Relaxed structures from a DFT study of these cases:
- tetrakis(dimethylamido)hafnium adsorbed on a full inhibitor layer of butanoic acid (bound by nPrCOOH → C4H7O* + O* + ½ H2; 4.0 per nm²) on bare W(110)
- the reaction Hf(NMe2)4 → C8H23HfN4* + H* (by C-H scission; Hf(NMe2)4 = tetrakis(dimethylamido)hafnium) at a full inhibitor layer of butanoic acid (bound by nPrCOOH → C4H7O* + O* + ½ H2; 4.0 per nm²) on bare W(110)
- the reaction [O]* + Hf(NMe2)4 → NMe2* + [O]Hf(NMe2)3 (Hf(NMe2)4 = tetrakis(dimethylamido)hafnium) at a full inhibitor layer of butanoic acid (bound by nPrCOOH → C4H7O* + O* + ½ H2; 4.0 per nm²) on bare W(110)
- tetrakis(dimethylamido)hafnium adsorbed on a full inhibitor layer of butanoic acid (bound by nPrCOOH → C4H7O* + O* + ½ H2; 4.0 per nm²), less one molecule per cell, on bare W(110)
- the reaction Hf(NMe2)4 → C8H23HfN4* + H* (by C-H scission; Hf(NMe2)4 = tetrakis(dimethylamido)hafnium) at a full inhibitor layer of butanoic acid (bound by nPrCOOH → C4H7O* + O* + ½ H2; 4.0 per nm²), less one molecule per cell, on bare W(110)

They can include metastable forms and reference structures, such as a clean host or a free molecule. Learned potentials proposed many of the starting structures, and made any amorphous part.

A slab (C24H42O12W84), relaxed in r2SCAN+rVV10 with the first 42 atoms held:
162
Lattice="12.9382 0 0 -5.9863 11.47 0 0 0 27.5" pbc="T T F"
W 3.862 0.273 6
W 11.586 0.819 6
W 6.373 1.365 6
W 1.159 1.912 6
W 8.883 2.458 6
W 3.669 3.004 6
W -1.545 3.55 6
W 6.179 4.096 6
W 0.965 4.643 6
W 8.69 5.189 6
W 3.476 5.735 6
W -1.738 6.281 6
W 5.986 6.827 6
W 0.772 7.374 6
W 8.497 7.92 6
W 3.283 8.466 6
W -1.931 9.012 6
W 5.793 9.558 6
W 0.579 10.104 6
W -4.635 10.651 6
W 3.09 11.197 6
W 0 0 8.235
W 7.724 0.546 8.235
W 2.51 1.092 8.235
W 10.235 1.639 8.235
W 5.021 2.185 8.235
W -0.193 2.731 8.235
W 7.531 3.277 8.235
W 2.317 3.823 8.235
W 10.042 4.37 8.235
W 4.828 4.916 8.235
W -0.386 5.462 8.235
W 7.338 6.008 8.235
W 2.124 6.554 8.235
W -3.09 7.101 8.235
W 4.635 7.647 8.235
W -0.579 8.193 8.235
W 7.145 8.739 8.235
W 1.931 9.285 8.235
W -3.283 9.832 8.235
W 4.441 10.378 8.235
W -0.772 10.924 8.235
W 1.151 1.891 10.447
W -1.538 3.545 10.444
W 3.865 0.263 10.502
W 11.581 0.815 10.493
W 6.354 1.359 10.502
W 8.876 2.455 10.488
W 3.673 3.002 10.467
W 6.196 4.105 10.458
W 0.973 4.626 10.476
W 8.693 5.179 10.458
W 3.516 5.737 10.476
W -1.738 6.267 10.483
W 5.996 6.836 10.486
W 0.789 7.383 10.471
W 8.486 7.896 10.481
W 3.241 8.478 10.47
W -1.951 9.023 10.478
W 5.788 9.549 10.48
W 0.564 10.083 10.52
W -4.657 10.644 10.46
W 3.054 11.182 10.485
W 10.194 1.62 12.56
W 2.312 3.756 12.584
W -0.37 5.498 12.616
W -3.103 7.11 12.607
W 0.072 0.066 12.688
W 7.608 0.468 12.744
W 2.539 1.065 12.673
W 5.121 2.233 12.673
W -0.259 2.723 12.705
W 7.603 3.354 12.663
W 10.088 4.309 12.707
W 4.808 4.925 12.681
W 7.214 6.011 12.718
W 2.127 6.446 12.717
W 4.552 7.728 12.681
W -0.601 8.076 12.731
W 7.106 8.805 12.744
W -3.379 9.71 12.657
W 4.49 10.363 12.714
W -0.854 10.887 12.717
W 1.916 9.264 12.858
O 4.222 0.874 13.86
O 6.777 1.948 13.911
O -1.167 4.114 13.919
O 3.153 5.046 13.888
O 3.022 7.83 13.927
O 6.122 10.207 13.972
O 9.412 0.407 14.074
O 9.334 5.699 14.126
O 1.429 2.547 14.165
C 8.318 4.69 14.231
C -2.181 8.516 14.206
O -2.05 9.941 14.221
C 0.831 1.269 14.279
C 5.621 6.772 14.252
C 0.612 6.856 14.251
O 6.932 7.347 14.293
C 2.846 10.582 14.317
O 0.633 8.3 14.362
H 0.824 5.151 15.495
H 4.15 6.051 15.615
C 0.459 6.179 15.596
C 5.185 6.391 15.646
H -2.56 6.977 15.645
C -2.417 8.059 15.622
C 0.669 0.86 15.714
H 11.48 1.118 15.706
C 8.101 4.354 15.678
H -4.491 8.613 15.71
H -5.337 11.237 15.747
H 9.505 2.733 15.818
H 7.224 3.704 15.76
C 2.778 10.351 15.794
H -0.596 6.095 15.881
H 5.783 5.555 16.025
H 2.611 9.285 15.964
H 0.703 10.849 16.052
H 7.77 0.752 16.211
H 10.195 4.303 16.19
H 7.879 5.288 16.214
H -1.492 8.276 16.177
H 4.7 8.401 16.221
H 3.749 10.615 16.236
H 1.547 1.197 16.279
C 9.306 3.679 16.335
C -3.591 8.746 16.32
C -0.619 1.385 16.357
H -0.593 2.479 16.403
H 2.268 7.005 16.415
H -3.399 9.821 16.374
C 1.667 11.163 16.468
C 5.323 7.585 16.598
H 6.354 7.946 16.573
C 1.224 6.878 16.719
H 0.818 7.885 16.857
C 12.109 0.782 17.739
H 8.888 7.111 17.668
C -3.823 8.181 17.714
H 6.095 11.16 17.679
C 9.067 3.433 17.818
H 1.597 5.107 17.914
H 8.219 2.762 17.974
C 1.131 6.09 18.018
C 4.935 7.224 18.024
C 1.682 10.984 17.979
H 3.91 6.854 18.077
H 11.169 1.115 18.182
H 8.279 8.676 18.212
H 9.942 2.986 18.292
H 8.85 4.369 18.34
H 0.087 5.933 18.303
H -2.938 8.303 18.344
H 1.563 9.932 18.251
H -0.02 1.057 18.421
H 5.589 6.442 18.421
H 2.629 11.33 18.405
H 6.863 0.078 18.454
H 5.013 8.09 18.686
H 1.625 6.609 18.841

A slab (C32H66HfN4O12W84), relaxed in r2SCAN+rVV10 with the first 42 atoms held:
199
Lattice="12.9382 0 0 -5.9863 11.47 0 0 0 30" pbc="T T F"
W 3.862 0.273 6
W 11.586 0.819 6
W 6.373 1.365 6
W 1.159 1.912 6
W 8.883 2.458 6
W 3.669 3.004 6
W -1.545 3.55 6
W 6.179 4.096 6
W 0.965 4.643 6
W 8.69 5.189 6
W 3.476 5.735 6
W -1.738 6.281 6
W 5.986 6.827 6
W 0.772 7.374 6
W 8.497 7.92 6
W 3.283 8.466 6
W -1.931 9.012 6
W 5.793 9.558 6
W 0.579 10.104 6
W -4.635 10.651 6
W 3.09 11.197 6
W 0 0 8.235
W 7.724 0.546 8.235
W 2.51 1.092 8.235
W 10.235 1.639 8.235
W 5.021 2.185 8.235
W -0.193 2.731 8.235
W 7.531 3.277 8.235
W 2.317 3.823 8.235
W 10.042 4.37 8.235
W 4.828 4.916 8.235
W -0.386 5.462 8.235
W 7.338 6.008 8.235
W 2.124 6.554 8.235
W -3.09 7.101 8.235
W 4.635 7.647 8.235
W -0.579 8.193 8.235
W 7.145 8.739 8.235
W 1.931 9.285 8.235
W -3.283 9.832 8.235
W 4.441 10.378 8.235
W -0.772 10.924 8.235
W -1.545 3.566 10.418
W 3.25 8.474 10.448
W 3.875 0.27 10.51
W 11.586 0.833 10.484
W 6.362 1.36 10.495
W 1.166 1.909 10.464
W 8.872 2.456 10.488
W 3.677 2.993 10.534
W 6.183 4.085 10.489
W 0.974 4.621 10.493
W 8.677 5.186 10.461
W 3.509 5.717 10.483
W -1.737 6.271 10.474
W 5.99 6.825 10.484
W 0.793 7.383 10.453
W 8.484 7.906 10.468
W -1.948 9.027 10.459
W 5.79 9.55 10.471
W 0.577 10.084 10.484
W -4.644 10.661 10.458
W 3.069 11.177 10.474
W 0.09 0.068 12.612
W 10.228 1.631 12.561
W -0.346 5.502 12.632
W -3.108 7.146 12.575
W 7.618 0.492 12.689
W -0.262 2.729 12.744
W 7.572 3.405 12.676
W 2.319 3.742 12.686
W 10.108 4.295 12.666
W 4.806 4.954 12.704
W 7.238 6.068 12.714
W 2.127 6.484 12.682
W 4.598 7.72 12.685
W -0.592 8.083 12.691
W 7.159 8.82 12.717
W -3.357 9.733 12.664
W 4.535 10.358 12.688
W -0.828 10.884 12.67
W 2.483 1.108 12.768
W 1.932 9.283 12.79
W 5.07 2.317 12.928
O 4.231 0.73 13.837
O 6.901 1.924 13.906
O -1.211 4.209 13.938
O 3.128 5.135 13.89
O 3.035 7.847 13.89
O 6.177 10.229 13.918
O 9.383 0.436 14.029
O 9.259 5.779 14.059
C 8.416 4.657 14.224
C 0.655 6.961 14.241
C -2.158 8.426 14.176
O -2.024 9.858 14.208
C 0.705 1.665 14.33
O 7.051 7.443 14.344
O 0.665 8.405 14.285
C 2.914 10.56 14.252
C 5.681 7.331 14.408
O 2.024 2.277 14.503
H 5.651 4.709 14.904
N 4.712 2.817 15.269
H 11.366 0.048 15.422
C 0.372 0.923 15.615
H 5.566 0.904 15.56
H 1.26 5.488 15.639
C 0.629 6.383 15.635
H -1.981 6.846 15.57
C -2.272 7.897 15.585
H -5.164 11.392 15.614
C 5.055 4.181 15.677
C 8.288 4.331 15.683
C 2.85 10.285 15.722
H 7.693 3.423 15.758
H 4.169 4.805 15.828
C 5.235 7.205 15.831
H 3.558 0.044 15.869
H 11.328 1.734 15.877
H 10.216 3.408 15.876
H 0.005 3.658 15.89
H -0.372 6.032 15.883
H 4.159 7.029 15.863
H 8.662 7.213 15.895
H 2.799 9.205 15.856
H 0.739 10.587 15.949
C 11.856 0.792 16.038
H -4.122 8.932 16.03
H 7.703 0.564 16.141
C 5.512 1.862 16.055
H 5.248 9.338 16.128
H 6.521 2.216 16.25
H 7.719 5.134 16.173
H -1.511 8.431 16.171
H 3.766 10.642 16.198
H 5.74 6.353 16.299
C -3.626 7.991 16.287
H 0.868 1.46 16.435
C 9.602 4.124 16.429
H 10.169 5.058 16.446
C 1.665 10.973 16.391
H 5.647 4.198 16.593
H 2.193 7.481 16.605
H 0.667 8.329 16.556
C 1.113 7.348 16.72
C 5.599 8.45 16.651
H 6.688 8.537 16.695
Hf 2.99 2.572 16.819
H -3.385 10.416 16.838
C -2.611 11.184 16.896
C -0.027 3.678 16.979
H 5.093 1.674 17.06
H -0.757 2.933 17.311
H -0.431 4.647 17.29
H -1.681 10.706 17.253
C 11.79 0.365 17.499
N 1.264 3.433 17.585
H 6.356 10.903 17.643
N 2.95 0.796 17.747
H 10.763 0.202 17.833
H 8.855 2.649 17.833
C 9.343 3.629 17.845
C -3.491 7.83 17.795
H 3.36 5.398 17.862
C 1.647 10.801 17.903
H -3.038 6.865 18.042
H 3.925 8.268 18.021
C 0.799 6.872 18.127
C 5.013 8.371 18.053
H 12.24 1.111 18.158
H -2.858 8.608 18.231
H 1.603 9.747 18.184
N 4.044 3.463 18.344
H 1.239 5.894 18.315
H -0.281 6.796 18.284
H 8.474 7.873 18.291
H 0.781 11.302 18.345
H 10.27 3.534 18.413
H 8.688 4.317 18.389
H 2.544 11.226 18.36
H 5.019 5.333 18.477
C 4.015 4.889 18.572
H 5.407 7.508 18.597
H 5.244 9.263 18.637
H 1.192 7.565 18.875
C 1.061 3.43 19.031
H -4.334 11.168 18.995
C 2.546 0.339 19.051
H 5.996 3.18 19.124
H 4.938 1.754 19.18
H 0.446 2.573 19.345
C 4.956 2.84 19.277
H 0.52 4.33 19.355
H -2.645 11.211 19.52
H 2.009 3.383 19.564
H 3.655 5.134 19.585
H 2.323 1.178 19.708
H 4.695 3.089 20.318

A slab (C28H59HfN4O10W84), relaxed in r2SCAN+rVV10 with the first 42 atoms held:
186
Lattice="12.9382 0 0 -5.9863 11.47 0 0 0 30" pbc="T T F"
W 3.862 0.273 6
W 11.586 0.819 6
W 6.373 1.365 6
W 1.159 1.912 6
W 8.883 2.458 6
W 3.669 3.004 6
W -1.545 3.55 6
W 6.179 4.096 6
W 0.965 4.643 6
W 8.69 5.189 6
W 3.476 5.735 6
W -1.738 6.281 6
W 5.986 6.827 6
W 0.772 7.374 6
W 8.497 7.92 6
W 3.283 8.466 6
W -1.931 9.012 6
W 5.793 9.558 6
W 0.579 10.104 6
W -4.635 10.651 6
W 3.09 11.197 6
W 0 0 8.235
W 7.724 0.546 8.235
W 2.51 1.092 8.235
W 10.235 1.639 8.235
W 5.021 2.185 8.235
W -0.193 2.731 8.235
W 7.531 3.277 8.235
W 2.317 3.823 8.235
W 10.042 4.37 8.235
W 4.828 4.916 8.235
W -0.386 5.462 8.235
W 7.338 6.008 8.235
W 2.124 6.554 8.235
W -3.09 7.101 8.235
W 4.635 7.647 8.235
W -0.579 8.193 8.235
W 7.145 8.739 8.235
W 1.931 9.285 8.235
W -3.283 9.832 8.235
W 4.441 10.378 8.235
W -0.772 10.924 8.235
W 1.155 1.894 10.428
W 3.52 5.726 10.448
W 3.239 8.48 10.433
W 3.85 0.258 10.505
W 11.577 0.807 10.495
W 6.346 1.362 10.5
W 8.877 2.453 10.496
W 3.672 3.004 10.462
W -1.525 3.532 10.463
W 6.2 4.104 10.46
W 0.983 4.642 10.478
W 8.7 5.176 10.471
W -1.727 6.265 10.505
W 6.002 6.828 10.473
W 0.792 7.387 10.461
W 8.489 7.895 10.492
W -1.958 9.015 10.492
W 5.788 9.55 10.476
W 0.56 10.086 10.518
W -4.662 10.65 10.478
W 3.058 11.18 10.489
W 0.031 0.055 12.631
W 10.196 1.595 12.581
W 2.295 3.742 12.592
W -0.33 5.487 12.631
W -3.098 7.117 12.639
W 4.574 7.664 12.577
W 7.59 0.509 12.726
W 2.507 1.105 12.664
W 5.095 2.25 12.674
W -0.201 2.733 12.678
W 7.578 3.368 12.674
W 10.076 4.31 12.71
W 4.814 4.92 12.677
W 7.223 6.017 12.731
W 2.195 6.524 12.678
W 7.126 8.785 12.747
W -3.387 9.703 12.702
W 4.442 10.276 12.709
W -0.876 10.88 12.716
W -0.561 8.078 12.751
W 1.92 9.309 12.779
O 4.192 0.866 13.821
O 6.754 1.957 13.917
O -1.161 4.083 13.891
O 3.134 5.034 13.861
O 6.106 10.204 13.916
O 9.376 0.398 14.087
O 9.331 5.699 14.16
C -2.118 8.503 14.231
O -2.046 9.942 14.244
C 8.326 4.686 14.251
C 0.807 6.91 14.26
C 5.526 6.881 14.278
O 6.874 7.364 14.301
C 2.749 10.604 14.299
O 0.769 8.344 14.353
H -0.093 1.472 15.299
H 3.058 2.783 15.439
H 0.976 5.204 15.508
C 0.551 6.213 15.583
C -2.35 8.035 15.645
H 9.375 2.607 15.719
H 7.171 3.721 15.746
C 8.089 4.316 15.688
H 4.104 6.105 15.651
C 5.133 6.465 15.668
H -2.445 6.947 15.655
H -4.434 8.568 15.694
H -0.521 6.075 15.757
C 2.617 10.368 15.773
H 2.407 9.311 15.941
H 5.761 5.638 16.024
H 0.557 10.938 16.024
H 2.945 1.16 16.134
H 7.671 0.804 16.171
H 4.473 2.041 16.21
H 10.174 4.092 16.206
H -1.44 8.281 16.214
H 3.589 10.591 16.231
H 6.797 10.597 16.244
C -0.373 1.79 16.331
C 3.38 2.156 16.291
C 9.243 3.524 16.306
H 7.924 5.24 16.258
H 4.616 8.458 16.287
C -3.56 8.653 16.348
H 11.466 1.815 16.354
C 1.533 11.223 16.436
H -0.011 2.819 16.451
H -3.391 9.722 16.511
C 5.275 7.653 16.629
H 6.293 8.043 16.561
H 2.237 6.965 16.697
C 1.147 6.924 16.797
H 0.797 7.96 16.816
H 3.258 4.74 17.057
C 6.594 11.04 17.229
N 0.17 0.913 17.335
H 5.5 11.026 17.367
H 8.849 6.899 17.503
N 2.977 2.713 17.561
C -3.84 7.951 17.669
C 8.98 3.178 17.764
C 3.571 4.001 17.809
H 4.671 3.952 17.769
H 8.031 2.647 17.874
C 1.546 11.053 17.949
H 7.036 10.394 17.992
H 1.027 5.164 18.075
C 0.743 6.22 18.086
C 4.965 7.282 18.072
H 4.359 0.115 18.167
H 9.767 2.537 18.167
H -0.341 6.268 18.222
H 3.943 6.913 18.186
H 8.264 8.412 18.202
H 1.353 10.015 18.231
H -2.968 7.98 18.329
H 6.775 0.206 18.427
H 8.932 4.078 18.383
H 5.639 6.498 18.429
H 2.519 11.334 18.362
Hf 1.646 1.576 18.58
H 5.081 8.147 18.73
H 3.284 4.381 18.792
H -1.956 9.963 18.793
H 1.209 6.682 18.96
C -1.997 11.035 19.036
H -1.105 3.019 19.287
N -3.337 11.46 19.376
H -1.29 11.203 19.865
N 0.824 2.723 20.04
C -0.503 3.28 20.16
H -0.475 4.377 20.235
H -3.938 9.658 20.316
C -3.865 10.738 20.515
H -4.869 11.095 20.769
H 2.673 2.647 21.041
H -1.026 2.907 21.055
C 1.677 3.091 21.152
H 1.808 4.182 21.222
H -3.235 10.863 21.41
H 1.271 2.745 22.115

A slab (C28H59HfN4O10W84), relaxed in r2SCAN+rVV10 with the first 42 atoms held:
186
Lattice="12.9382 0 0 -5.9863 11.47 0 0 0 30" pbc="T T F"
W 3.862 0.273 6
W 11.586 0.819 6
W 6.373 1.365 6
W 1.159 1.912 6
W 8.883 2.458 6
W 3.669 3.004 6
W -1.545 3.55 6
W 6.179 4.096 6
W 0.965 4.643 6
W 8.69 5.189 6
W 3.476 5.735 6
W -1.738 6.281 6
W 5.986 6.827 6
W 0.772 7.374 6
W 8.497 7.92 6
W 3.283 8.466 6
W -1.931 9.012 6
W 5.793 9.558 6
W 0.579 10.104 6
W -4.635 10.651 6
W 3.09 11.197 6
W 0 0 8.235
W 7.724 0.546 8.235
W 2.51 1.092 8.235
W 10.235 1.639 8.235
W 5.021 2.185 8.235
W -0.193 2.731 8.235
W 7.531 3.277 8.235
W 2.317 3.823 8.235
W 10.042 4.37 8.235
W 4.828 4.916 8.235
W -0.386 5.462 8.235
W 7.338 6.008 8.235
W 2.124 6.554 8.235
W -3.09 7.101 8.235
W 4.635 7.647 8.235
W -0.579 8.193 8.235
W 7.145 8.739 8.235
W 1.931 9.285 8.235
W -3.283 9.832 8.235
W 4.441 10.378 8.235
W -0.772 10.924 8.235
W 1.153 1.894 10.428
W 3.523 5.727 10.445
W 3.242 8.48 10.433
W 3.849 0.257 10.509
W 11.576 0.807 10.494
W 6.345 1.362 10.503
W 8.877 2.453 10.498
W 3.671 3.002 10.461
W -1.526 3.533 10.46
W 6.2 4.101 10.461
W 0.983 4.642 10.476
W 8.699 5.175 10.471
W -1.726 6.266 10.504
W 6.004 6.826 10.476
W 0.793 7.388 10.459
W 8.49 7.894 10.491
W -1.956 9.017 10.493
W 5.788 9.548 10.475
W 0.559 10.088 10.522
W -4.662 10.651 10.478
W 3.057 11.18 10.49
W 0.03 0.054 12.626
W 10.2 1.595 12.581
W 2.293 3.741 12.585
W -0.329 5.489 12.632
W -3.102 7.118 12.63
W 4.575 7.662 12.583
W 7.586 0.51 12.73
W 2.504 1.105 12.671
W 5.087 2.246 12.68
W -0.202 2.731 12.678
W 7.569 3.374 12.684
W 10.079 4.304 12.703
W 4.815 4.92 12.67
W 7.229 6.017 12.734
W 2.196 6.529 12.666
W 7.128 8.785 12.745
W -3.388 9.701 12.704
W 4.439 10.273 12.706
W -0.883 10.885 12.728
W -0.558 8.082 12.751
W 1.92 9.31 12.781
O 4.175 0.87 13.84
O 3.13 5.038 13.842
O 6.749 1.957 13.92
O -1.161 4.092 13.888
O 6.104 10.201 13.91
O 9.384 0.402 14.079
O 9.302 5.704 14.151
C -2.11 8.498 14.224
C 8.356 4.646 14.26
C 0.807 6.9 14.252
C 5.519 6.855 14.277
O 6.863 7.358 14.299
O -2.054 9.938 14.251
C 2.752 10.611 14.301
O 0.773 8.334 14.357
H -0.182 1.6 15.374
H 4.199 2.971 15.535
H 0.977 5.167 15.452
H 2.438 2.849 15.621
H 4.143 5.989 15.644
C 0.607 6.191 15.576
H -2.386 6.912 15.618
C -2.324 8.002 15.629
C 8.159 4.277 15.703
C 5.157 6.385 15.658
H -4.42 8.487 15.689
H 9.611 2.7 15.794
H 7.303 3.597 15.777
H -0.454 6.1 15.83
C 2.643 10.387 15.778
H 5.817 5.568 15.978
H 2.352 9.35 15.954
H 6.714 10.553 16.092
H 0.645 11.126 16.09
H 7.87 0.895 16.191
C 3.327 3.163 16.183
H 10.259 4.275 16.21
H -1.419 8.264 16.198
H 3.645 10.529 16.207
C 9.388 3.625 16.34
H 3.266 4.252 16.321
H 7.903 5.19 16.256
C -3.549 8.568 16.348
H 4.534 8.307 16.392
C -0.235 1.769 16.471
H 2.386 6.994 16.491
H -3.404 9.634 16.55
C 1.655 11.331 16.469
H 6.248 8.001 16.581
H 11.635 1.823 16.732
H 0.198 2.762 16.66
C 1.331 6.851 16.749
C 5.262 7.537 16.665
H 0.913 7.849 16.911
C 6.746 10.926 17.123
N 0.448 0.742 17.218
N 3.428 2.46 17.434
H 8.887 6.761 17.429
H 5.539 2.413 17.49
H 5.703 10.984 17.479
C -3.817 7.808 17.641
H 7.271 10.192 17.737
C 9.162 3.328 17.816
H 1.666 5.034 17.903
H -1.453 11.253 17.891
H 8.291 2.682 17.957
C 1.199 6.017 18.017
C 1.705 11.17 17.981
C 4.682 2.74 18.102
C 5.033 7.06 18.092
H 4.07 6.554 18.195
H 8.282 8.232 18.196
H 10.026 2.828 18.258
H 4.812 3.815 18.302
H 0.146 5.852 18.266
H -2.945 7.819 18.3
H 1.443 10.151 18.279
Hf 2.006 1.341 18.371
H 8.987 4.248 18.379
H 5.81 6.353 18.395
H 2.709 11.38 18.36
H 6.997 0.38 18.477
H -1.774 9.657 18.579
H 5.049 7.895 18.797
C -1.772 10.735 18.8
H 1.667 6.511 18.87
H 4.745 2.212 19.061
N -3.076 11.2 19.23
H -0.809 1.652 19.597
H -1.005 10.903 19.573
N 1.119 2.439 19.846
H -0.774 3.357 20.083
C -0.279 2.381 20.214
H 2.881 3.482 20.331
H -3.61 9.45 20.292
C -3.512 10.535 20.44
H 1.398 4.42 20.538
C 1.834 3.415 20.64
H -4.484 10.919 20.761
H -0.413 2.094 21.268
H -2.803 10.688 21.268
H 1.818 3.16 21.711

A slab (C28H59HfN4O10W84), relaxed in r2SCAN+rVV10 with the first 42 atoms held:
186
Lattice="12.9382 0 0 -5.9863 11.47 0 0 0 30" pbc="T T F"
W 3.862 0.273 6
W 11.586 0.819 6
W 6.373 1.365 6
W 1.159 1.912 6
W 8.883 2.458 6
W 3.669 3.004 6
W -1.545 3.55 6
W 6.179 4.096 6
W 0.965 4.643 6
W 8.69 5.189 6
W 3.476 5.735 6
W -1.738 6.281 6
W 5.986 6.827 6
W 0.772 7.374 6
W 8.497 7.92 6
W 3.283 8.466 6
W -1.931 9.012 6
W 5.793 9.558 6
W 0.579 10.104 6
W -4.635 10.651 6
W 3.09 11.197 6
W 0 0 8.235
W 7.724 0.546 8.235
W 2.51 1.092 8.235
W 10.235 1.639 8.235
W 5.021 2.185 8.235
W -0.193 2.731 8.235
W 7.531 3.277 8.235
W 2.317 3.823 8.235
W 10.042 4.37 8.235
W 4.828 4.916 8.235
W -0.386 5.462 8.235
W 7.338 6.008 8.235
W 2.124 6.554 8.235
W -3.09 7.101 8.235
W 4.635 7.647 8.235
W -0.579 8.193 8.235
W 7.145 8.739 8.235
W 1.931 9.285 8.235
W -3.283 9.832 8.235
W 4.441 10.378 8.235
W -0.772 10.924 8.235
W -1.523 3.543 10.449
W 3.241 8.47 10.434
W 3.85 0.259 10.537
W 11.579 0.81 10.482
W 6.348 1.36 10.497
W 1.16 1.906 10.451
W 8.877 2.456 10.489
W 3.672 2.989 10.477
W 6.203 4.098 10.454
W 0.988 4.642 10.479
W 8.698 5.179 10.469
W 3.515 5.709 10.451
W -1.727 6.275 10.492
W 6 6.82 10.479
W 0.796 7.389 10.451
W 8.486 7.898 10.482
W -1.955 9.023 10.489
W 5.787 9.541 10.472
W 0.562 10.082 10.517
W -4.649 10.665 10.48
W 3.057 11.177 10.483
W 12.926 0.004 12.598
W 10.192 1.584 12.573
W 2.296 3.713 12.634
W -0.337 5.518 12.612
W -3.106 7.127 12.614
W 4.566 7.652 12.579
W 7.607 0.507 12.715
W 5.1 2.238 12.67
W -0.225 2.74 12.685
W 7.56 3.386 12.671
W 10.08 4.313 12.69
W 4.808 4.913 12.692
W 7.225 6.008 12.735
W 2.184 6.512 12.684
W -0.561 8.095 12.747
W 7.127 8.784 12.733
W -3.391 9.715 12.695
W 4.407 10.25 12.69
W -0.88 10.894 12.717
W 1.923 9.306 12.789
W 2.458 1.126 12.886
H 11.81 1.469 13.704
O 4.331 0.858 13.888
O 6.778 1.954 13.903
O -1.164 4.184 13.881
O 3.159 5.066 13.879
O 6.072 10.172 13.909
O 9.381 0.394 14.085
O 9.299 5.729 14.139
C 8.424 4.617 14.247
C -2.112 8.504 14.207
C 5.508 6.821 14.272
C 0.826 6.937 14.27
O 6.851 7.35 14.281
O -2.079 9.944 14.255
C 2.735 10.61 14.307
O 0.756 8.371 14.357
C 1.551 2.641 14.662
H 0.502 2.846 14.941
N 1.936 1.255 15.023
H -0.121 0.654 15.147
H 2.175 3.407 15.17
H 1.045 5.256 15.538
H -4.898 10.862 15.498
C 0.849 0.447 15.604
C 0.631 6.266 15.614
H -2.304 6.881 15.561
C -2.311 7.972 15.6
H 8.508 8.315 15.647
H 4.836 1.82 15.73
H 7.544 3.398 15.718
H 5.445 3.464 15.708
C 8.253 4.224 15.683
H 4.22 5.925 15.742
C 5.165 6.47 15.694
C 2.637 10.412 15.789
H 9.953 2.93 15.929
H -0.428 6.14 15.862
H 2.245 9.414 15.985
H 5.948 5.826 16.114
H 4.274 8.368 16.095
H 0.749 11.376 16.097
H 8.109 0.988 16.21
H 7.793 5.069 16.215
H -1.427 8.275 16.182
H 3.656 10.456 16.197
H 6.003 8.345 16.345
C -3.577 8.43 16.322
C 5.192 2.634 16.383
C 9.522 3.809 16.426
H 10.276 4.6 16.361
H 2.373 7.164 16.494
C 5.087 7.769 16.509
C 1.77 11.459 16.485
H -3.497 9.493 16.569
H 0.681 0.642 16.687
H -0.523 2.769 16.822
C 1.323 7.003 16.759
H 6.118 2.273 16.855
H 0.873 7.994 16.872
Hf 2.609 1.823 17.043
H 9.028 6.543 17.318
H 5.017 0.035 17.396
N 4.196 3.005 17.361
C -3.816 7.601 17.577
H 8.435 2.704 17.941
C -0.287 2.852 17.886
C 9.184 3.498 17.879
H 5.149 4.796 17.909
H -1.625 9.958 17.93
H 1.667 5.239 17.965
C 4.876 7.543 17.999
C 1.797 11.287 17.996
N 3.033 0.126 18.077
N 1.109 2.596 18.146
C 1.217 6.231 18.065
H 8.207 7.9 18.093
C -1.62 11.039 18.139
H -0.574 3.863 18.202
H 3.986 6.941 18.191
H 0.169 6.095 18.348
H -2.986 7.691 18.285
H 1.418 10.303 18.288
H -0.928 2.141 18.43
H 10.056 3.177 18.447
C 4.7 3.908 18.365
H 8.768 4.379 18.377
H 5.728 7.023 18.445
H 2.818 11.376 18.377
H 7.173 0.57 18.5
H 4.755 8.494 18.524
H 1.715 6.754 18.885
H -3.88 9.889 18.902
H 5.48 3.426 18.976
H 3.9 4.243 19.027
C -3.829 10.974 19.049
H -4.843 11.373 18.972
H -1.159 11.18 19.129
C 1.438 2.794 19.549
H 2.476 2.511 19.75
H 1.308 3.842 19.851
H -3.479 11.144 20.079
H 0.8 2.175 20.196
